Relaxed surfaces of ZrTe4Cu2Tl2 (C2/m)

Miller indices refer to the conventional cell with roughly a = 15.3 Å, b = 4.0 Å, c = 8.3 Å, beta = 108.2°. A slab's termination, or an adsorbate's site, needn't be the most stable one. Unless it was free, the lattice is the bulk crystal's, which may come from another functional.

A (001) slab (2 Cu, 4 Te, 2 Tl and 1 Zr atoms), relaxed in r2SCAN+rVV10:
9
Lattice="4.1202 0 0 -2.0601 7.6098 0 0 0 21.8318" pbc="T T F"
Tl 0 3.194 7.808
Te 2.06 0.904 9.054
Te 2.06 5.123 9.411
Cu 2.06 2.869 10.805
Zr 0 0 10.916
Cu 0 4.741 11.027
Te 0 2.487 12.421
Te 0 6.706 12.778
Tl 2.06 4.416 14.024

A (001) slab with O added as an adsorbate (4 Cu, 1 O, 8 Te, 4 Tl and 2 Zr atoms), relaxed in r2SCAN+rVV10 with the first 12 atoms held:
19
Lattice="2.0601 7.6098 0 -8.2405 0 0 0 0 21.8318" pbc="T T F"
Tl -4.12 3.194 6.558
Tl 0 3.194 6.558
Te -6.18 0.904 7.804
Te -2.06 0.904 7.804
Te -6.18 5.123 8.161
Te -2.06 5.123 8.161
Cu -6.18 2.869 9.555
Cu -2.06 2.869 9.555
Zr -4.12 0 9.666
Zr 0 0 9.666
Cu -4.12 4.741 9.777
Cu 0 4.741 9.777
Te -4.132 2.494 11.154
Te -0.004 2.479 11.161
O -5.886 6.696 11.337
Te -3.754 6.512 11.701
Te -0.625 6.442 11.781
Tl -6.263 4.497 12.733
Tl -2.093 3.777 13.202

A (001) slab with O added as an adsorbate (4 Cu, 1 O, 8 Te, 4 Tl and 2 Zr atoms), relaxed in r2SCAN+rVV10 with the first 12 atoms held:
19
Lattice="2.0601 7.6098 0 -8.2405 0 0 0 0 21.8318" pbc="T T F"
Tl -4.12 3.194 6.558
Tl 0 3.194 6.558
Te -6.18 0.904 7.804
Te -2.06 0.904 7.804
Te -6.18 5.123 8.161
Te -2.06 5.123 8.161
Cu -6.18 2.869 9.555
Cu -2.06 2.869 9.555
Zr -4.12 0 9.666
Zr 0 0 9.666
Cu -4.12 4.741 9.777
Cu 0 4.741 9.777
Te -4.13 2.481 11.15
Te 0.009 2.49 11.167
O -6.222 6.656 11.255
Te -3.502 6.396 11.829
Te -0.634 6.413 11.835
Tl -6.182 4.556 12.713
Tl -2.072 3.589 13.297

A (001) slab with S added as an adsorbate (4 Cu, 1 S, 8 Te, 4 Tl and 2 Zr atoms), relaxed in r2SCAN+rVV10 with the first 12 atoms held:
19
Lattice="2.0601 7.6098 0 -8.2405 0 0 0 0 21.8318" pbc="T T F"
Tl -4.12 3.194 6.558
Tl 0 3.194 6.558
Te -6.18 0.904 7.804
Te -2.06 0.904 7.804
Te -6.18 5.123 8.161
Te -2.06 5.123 8.161
Cu -6.18 2.869 9.555
Cu -2.06 2.869 9.555
Zr -4.12 0 9.666
Zr 0 0 9.666
Cu -4.12 4.741 9.777
Cu 0 4.741 9.777
Te 0 2.524 11.031
Te -4.121 2.528 11.184
Te -4.131 6.749 11.483
Te 0.013 6.657 11.541
Tl -2.138 4.467 13.149
Tl -6.086 4.498 13.167
S 0.036 2.515 13.426

A (001) slab with S added as an adsorbate (4 Cu, 1 S, 8 Te, 4 Tl and 2 Zr atoms), relaxed in r2SCAN+rVV10 with the first 12 atoms held:
19
Lattice="2.0601 7.6098 0 -8.2405 0 0 0 0 21.8318" pbc="T T F"
Tl -4.12 3.194 6.558
Tl 0 3.194 6.558
Te -6.18 0.904 7.804
Te -2.06 0.904 7.804
Te -6.18 5.123 8.161
Te -2.06 5.123 8.161
Cu -6.18 2.869 9.555
Cu -2.06 2.869 9.555
Zr -4.12 0 9.666
Zr 0 0 9.666
Cu -4.12 4.741 9.777
Cu 0 4.741 9.777
Te 0.006 2.501 11.128
Te -4.129 2.507 11.166
Te -0.487 6.454 11.633
Te -3.591 6.42 11.777
S -6.042 6.764 12.076
Tl -6.222 4.034 13.105
Tl -2.039 3.779 13.222

A (001) slab (4 Cu, 8 Te, 4 Tl and 2 Zr atoms), relaxed in r2SCAN+rVV10 with the first 12 atoms held:
18
Lattice="2.0601 7.6098 0 -8.2405 0 0 0 0 21.8318" pbc="T T F"
Tl -4.12 3.194 6.558
Tl 0 3.194 6.558
Te -6.18 0.904 7.804
Te -2.06 0.904 7.804
Te -6.18 5.123 8.161
Te -2.06 5.123 8.161
Cu -6.18 2.869 9.555
Cu -2.06 2.869 9.555
Zr -4.12 0 9.666
Zr 0 0 9.666
Cu -4.12 4.741 9.777
Cu 0 4.741 9.777
Te -4.12 2.486 11.17
Te 0.001 2.487 11.17
Te -4.12 6.706 11.53
Te 0 6.707 11.529
Tl -6.179 4.417 12.773
Tl -2.057 4.414 12.772

A (001) slab (4 Cu, 8 Te, 4 Tl and 2 Zr atoms), relaxed in HSE06+D4 with the first 12 atoms held:
18
Lattice="2.0601 7.6098 0 -8.2405 0 0 0 0 21.8318" pbc="T T F"
Tl -4.12 3.194 6.558
Tl 0 3.194 6.558
Te -6.18 0.904 7.804
Te -2.06 0.904 7.804
Te -6.18 5.123 8.161
Te -2.06 5.123 8.161
Cu -6.18 2.869 9.555
Cu -2.06 2.869 9.555
Zr -4.12 0 9.666
Zr 0 0 9.666
Cu -4.12 4.741 9.777
Cu 0 4.741 9.777
Te -4.119 2.463 11.175
Te 0.001 2.463 11.175
Te -4.123 6.746 11.505
Te -0.003 6.746 11.505
Tl -6.181 4.371 12.854
Tl -2.06 4.371 12.854

A (001) slab with O added as an adsorbate (4 Cu, 1 O, 8 Te, 4 Tl and 2 Zr atoms), relaxed in HSE06+D4 with the first 12 atoms held:
19
Lattice="2.0601 7.6098 0 -8.2405 0 0 0 0 21.8318" pbc="T T F"
Tl -4.12 3.194 6.558
Tl 0 3.194 6.558
Te -6.18 0.904 7.804
Te -2.06 0.904 7.804
Te -6.18 5.123 8.161
Te -2.06 5.123 8.161
Cu -6.18 2.869 9.555
Cu -2.06 2.869 9.555
Zr -4.12 0 9.666
Zr 0 0 9.666
Cu -4.12 4.741 9.777
Cu 0 4.741 9.777
Te -4.129 2.478 11.154
Te -0.004 2.46 11.16
O -5.858 6.718 11.318
Te -3.759 6.55 11.69
Te -0.626 6.492 11.757
Tl -6.273 4.436 12.822
Tl -2.088 3.75 13.21

A (001) slab with O added as an adsorbate (4 Cu, 1 O, 8 Te, 4 Tl and 2 Zr atoms), relaxed in HSE06+D4 with the first 12 atoms held:
19
Lattice="2.0601 7.6098 0 -8.2405 0 0 0 0 21.8318" pbc="T T F"
Tl -4.12 3.194 6.558
Tl 0 3.194 6.558
Te -6.18 0.904 7.804
Te -2.06 0.904 7.804
Te -6.18 5.123 8.161
Te -2.06 5.123 8.161
Cu -6.18 2.869 9.555
Cu -2.06 2.869 9.555
Zr -4.12 0 9.666
Zr 0 0 9.666
Cu -4.12 4.741 9.777
Cu 0 4.741 9.777
Te -4.129 2.46 11.149
Te 0.009 2.475 11.164
O -6.199 6.674 11.233
Te -3.479 6.427 11.823
Te -0.647 6.448 11.826
Tl -6.185 4.502 12.806
Tl -2.07 3.544 13.288

A (001) slab with S added as an adsorbate (4 Cu, 1 S, 8 Te, 4 Tl and 2 Zr atoms), relaxed in HSE06+D4 with the first 12 atoms held:
19
Lattice="2.0601 7.6098 0 -8.2405 0 0 0 0 21.8318" pbc="T T F"
Tl -4.12 3.194 6.558
Tl 0 3.194 6.558
Te -6.18 0.904 7.804
Te -2.06 0.904 7.804
Te -6.18 5.123 8.161
Te -2.06 5.123 8.161
Cu -6.18 2.869 9.555
Cu -2.06 2.869 9.555
Zr -4.12 0 9.666
Zr 0 0 9.666
Cu -4.12 4.741 9.777
Cu 0 4.741 9.777
Te 0 2.503 11.025
Te -4.121 2.499 11.181
Te 0.013 6.701 11.514
Te -4.135 6.785 11.463
Tl -2.127 4.464 13.139
Tl -6.101 4.493 13.174
S 0.025 2.481 13.396
